Relaxed structures: Pa-3 SrN2O6(100) on Fd-3m MgAl2O4(100)

1 cell of SrN2O6(100) on 2 of MgAl2O4(100), with [010] along [001]; the film is strained by +4.9% and +4.9% in the plane and −3.6% along its normal. The learned potential PET-MAD placed the film on the substrate, for up to three pairs of terminations. DFT then relaxed up to 6 Å on each side of the interface, with the rest of the substrate held and the rest of the film rigid, and the same atoms of each slab alone.

The interface (36 Al, 18 Mg, 20 N, 132 O and 10 Sr atoms), relaxed in r2SCAN+rVV10:
216
Lattice="5.7005 5.7005 0 -5.7005 5.7005 0 0 0 50.4" pbc="T T F"
O 1.285 3.203 6.538
O 1.285 8.903 6.538
O -1.613 4.568 7.087
O 4.088 4.568 7.087
Al -0.041 3.941 7.172
Al -0.041 9.642 7.172
Mg -2.949 3.095 7.709
Mg 2.751 3.095 7.709
O -0.086 1.124 8.782
Al -1.517 5.614 8.821
Al 4.183 5.614 8.821
O -0.086 6.825 8.782
O 0.094 4.374 8.913
O -2.915 6.973 8.888
O 2.785 6.973 8.888
O 0.094 10.075 8.913
Al -4.354 5.754 9.146
Al 1.347 5.754 9.146
O -2.986 4.439 9.158
O 2.715 4.439 9.158
Mg 0.008 2.702 9.952
Mg 0.008 8.403 9.952
O -1.615 5.713 10.831
O 4.086 5.713 10.831
Al -2.866 4.282 10.995
Al 2.835 4.283 10.995
O -4.141 5.779 10.95
O 1.56 5.779 10.95
Al -2.831 7.149 10.975
Al 2.87 7.149 10.975
O -1.575 2.849 11.075
O 1.573 2.844 11.098
O -1.575 8.55 11.075
O 1.573 8.545 11.098
Mg -0.061 5.698 11.998
Mg 5.639 5.698 11.998
O -2.85 4.122 12.889
O 2.85 4.122 12.889
O -2.85 7.279 12.889
O 2.85 7.279 12.889
Al -1.425 2.85 12.997
Al 1.425 2.85 12.997
Al -1.425 8.551 12.997
Al 1.425 8.551 12.997
O 0 1.578 13.106
O 0 4.122 13.106
O 0 7.279 13.106
O 0 9.823 13.106
Mg -2.85 5.7 14.005
Mg 2.85 5.7 14.005
O -1.272 2.85 14.904
O 1.272 2.85 14.904
O -1.272 8.551 14.904
O 1.272 8.551 14.904
Al 0 1.425 15.013
Al 0 4.275 15.013
Al 0 7.126 15.013
Al 0 9.976 15.013
O -4.429 5.7 15.121
O -1.272 5.701 15.121
O 1.272 5.7 15.121
O 4.429 5.7 15.121
Mg -2.85 2.85 16.02
Mg 2.85 2.85 16.02
O 0 1.272 16.92
O 0 4.429 16.92
O 0 6.972 16.92
O 0 10.129 16.92
Al -4.275 5.7 17.028
Al -1.425 5.7 17.028
Al 1.425 5.7 17.028
Al 4.275 5.7 17.028
O -2.85 4.429 17.136
O 2.85 4.429 17.136
O -2.85 6.972 17.136
O 2.85 6.972 17.136
Mg 0 2.85 18.036
Mg 0 8.551 18.036
O -4.122 5.7 18.935
O -1.578 5.7 18.935
O 1.578 5.701 18.935
O 4.122 5.7 18.935
Al -2.85 4.275 19.043
Al 2.85 4.275 19.043
Al -2.85 7.126 19.043
Al 2.85 7.126 19.043
O -1.578 2.85 19.152
O 1.578 2.85 19.152
O -1.578 8.551 19.152
O 1.578 8.551 19.152
Mg -0.001 11.34 20.05
Mg -0.001 5.666 20.057
Al 1.423 2.858 21.041
O -2.844 4.129 20.96
O 2.848 4.114 20.96
O -2.836 7.268 20.956
O 2.847 7.278 20.956
O -0.007 1.584 21.062
Al -1.437 2.861 21.065
O -0.014 7.271 21.143
Al -1.436 8.548 21.068
Al 1.425 8.569 21.07
O -0.012 4.112 21.221
O -0.027 9.782 21.207
Mg -2.71 5.688 22.11
Mg 2.919 5.683 22.079
Al 0.001 1.341 22.86
O 1.263 2.766 22.901
O 1.273 8.523 22.946
O -1.283 2.752 23.045
Al 0.028 7.082 22.97
O 4.545 5.696 23.093
O -1.306 8.477 23.126
Al -0.011 4.195 23.237
O -4.353 5.734 23.187
O -1.111 5.697 23.23
Al -0.043 9.93 23.228
O 1.39 5.794 23.293
Mg 2.747 8.104 24.195
Mg -3.021 8.339 24.197
O 0.537 4.137 25.023
Al -4.161 5.534 24.982
O 0.273 10.051 25.046
Al 1.368 5.655 25.147
O -2.608 4.296 25.186
O -3.82 7.136 25.469
O 1.368 7.339 25.456
O 4.163 7.01 25.552
O 3.091 5.093 25.71
N 4.008 5.917 26.127
N -2.649 4.239 26.489
O -3.562 4.929 26.989
Sr 0.601 2.73 27.089
O -1.882 3.553 27.117
O 4.702 5.582 27.07
Sr 0.254 8.648 27.134
O 0.785 5.356 27.333
O -2.324 8.403 27.423
N 1.581 5.645 28.282
N -2.363 7.5 28.29
O 1.837 6.832 28.547
O -1.294 6.966 28.681
O -3.453 7.126 28.769
O 2.093 4.707 28.921
O -0.835 1.752 29.178
O -0.448 9.938 29.45
O -0.719 3.888 29.539
O -3.986 4.043 29.488
N -1.184 2.767 29.839
N 0.674 10.292 29.906
O -1.993 2.641 30.78
O -4.96 5.493 30.765
Sr -2.197 5.701 30.874
Sr 3.508 5.704 30.877
O 0.463 5.996 31.011
O -2.48 8.509 31.019
N 2.457 2.873 32.009
N 0.652 6.758 31.987
O 1.818 6.96 32.434
O 2.187 3.984 32.535
O -0.332 7.349 32.525
O -3.744 7.519 32.487
O -0.659 1.136 32.919
O -3.171 4.487 32.923
O -1.025 4.094 33.017
O -0.882 10.369 32.964
N 5.317 5.723 33.442
N -2.191 3.901 33.463
O -2.388 3.139 34.436
O -5.329 5.659 34.439
Sr 0.661 2.848 34.582
Sr 0.655 8.545 34.58
O 0.957 5.738 34.715
O -2.008 8.256 34.719
N 1.723 5.676 35.701
N -2.193 7.496 35.696
O -3.355 7.281 36.14
O 1.995 4.565 36.228
O 2.216 6.73 36.187
O -1.208 6.908 36.233
O -0.881 1.715 36.621
O -4.064 4.067 36.622
O -0.665 3.882 36.661
O -0.507 10.152 36.718
N -1.156 2.83 37.144
N 0.657 10.353 37.167
O -1.914 2.892 38.138
O -4.854 5.412 38.143
Sr -2.197 5.701 38.283
Sr 3.508 5.704 38.287
O 0.463 5.996 38.42
O -2.48 8.509 38.429
N 2.412 2.843 39.365
N 0.561 6.797 39.363
O 1.977 3.946 39.784
O 1.686 7.162 39.776
O -0.48 7.246 39.905
O -3.677 7.478 39.901
O -0.861 1.141 40.386
O -3.337 4.339 40.418
O -1.177 4.289 40.447
O -0.721 10.383 40.367
N 5.24 5.779 40.923
N -2.271 3.973 40.968
Sr 0.69 3.027 41.9
Sr 0.561 8.529 41.907
O -2.303 3.299 42.017
O -5.518 5.814 41.986
O 0.649 5.735 42.08
O -2.237 8.768 42.124
N -2.254 7.952 43.101
N 1.271 5.767 43.195
O -3.336 7.472 43.47
O 1.693 6.855 43.613
O -1.178 7.651 43.641
O 1.431 4.703 43.811

The strained slab of Pa-3 SrN2O6(100) alone (20 N, 60 O and 10 Sr atoms), relaxed in r2SCAN+rVV10:
90
Lattice="5.7005 5.7005 0 -5.7005 5.7005 0 0 0 32" pbc="T T F"
O -0.254 1.014 6.886
O -3.208 3.79 6.925
O -1.046 3.938 7.108
O -0.419 10.25 7.051
N -2.141 3.498 7.492
N 0.004 11.343 7.461
O -2.179 2.733 8.511
O -4.986 5.676 8.519
O 1.046 5.535 8.645
O -2.086 8.173 8.62
Sr 0.616 2.711 8.709
Sr 0.775 8.59 8.697
N -2.105 7.44 9.628
N 1.752 5.588 9.671
O -1.029 7.045 10.145
O -3.199 7.088 10.131
O 2.153 4.531 10.224
O 2.067 6.693 10.176
O -3.89 4.174 10.72
O -0.67 1.715 10.751
O -0.761 3.882 10.786
O -0.361 9.941 10.78
N -1.155 2.775 11.229
N 0.749 10.335 11.219
O -1.995 2.715 12.139
O -4.892 5.463 12.142
Sr -2.158 5.681 12.249
Sr 3.548 5.685 12.253
O 0.503 5.977 12.386
O -2.44 8.49 12.395
N 2.497 2.854 13.384
N 0.692 6.739 13.363
O 1.858 6.941 13.809
O 2.227 3.965 13.911
O -0.293 7.33 13.901
O -3.705 7.5 13.863
O -0.62 1.116 14.295
O -3.132 4.467 14.299
O -0.842 10.35 14.34
O -0.986 4.074 14.393
N -2.151 3.881 14.839
N 5.356 5.703 14.818
O -2.348 3.12 15.812
O -5.289 5.64 15.814
Sr 0.7 2.829 15.958
Sr 0.695 8.526 15.955
O 0.997 5.719 16.09
O -1.969 8.237 16.095
N 1.762 5.656 17.077
N -2.153 7.476 17.071
O -3.316 7.261 17.515
O 2.034 4.545 17.604
O 2.256 6.71 17.562
O -1.168 6.889 17.609
O -0.842 1.695 17.996
O -0.625 3.863 18.037
O -4.024 4.048 17.998
O -0.468 10.132 18.094
N -1.117 2.81 18.52
N 0.696 10.333 18.543
O -1.875 2.873 19.513
O -4.815 5.393 19.518
Sr -2.158 5.681 19.659
Sr 3.548 5.685 19.663
O 0.503 5.977 19.796
O -2.44 8.49 19.804
N 2.451 2.823 20.741
N 0.601 6.778 20.738
O 2.016 3.926 21.159
O 1.725 7.142 21.152
O -0.44 7.227 21.281
O -3.638 7.458 21.277
O -0.681 10.364 21.743
O -0.822 1.121 21.761
O -3.297 4.319 21.794
O -1.137 4.27 21.823
N -2.231 3.953 22.344
N 5.279 5.759 22.298
Sr 0.73 3.008 23.276
Sr 0.6 8.509 23.282
O -2.263 3.279 23.393
O -5.478 5.795 23.362
O 0.688 5.716 23.456
O -2.198 8.748 23.499
N -2.215 7.933 24.477
N 1.31 5.747 24.571
O -3.297 7.452 24.846
O 1.733 6.836 24.989
O -1.138 7.632 25.016
O 1.47 4.684 25.187
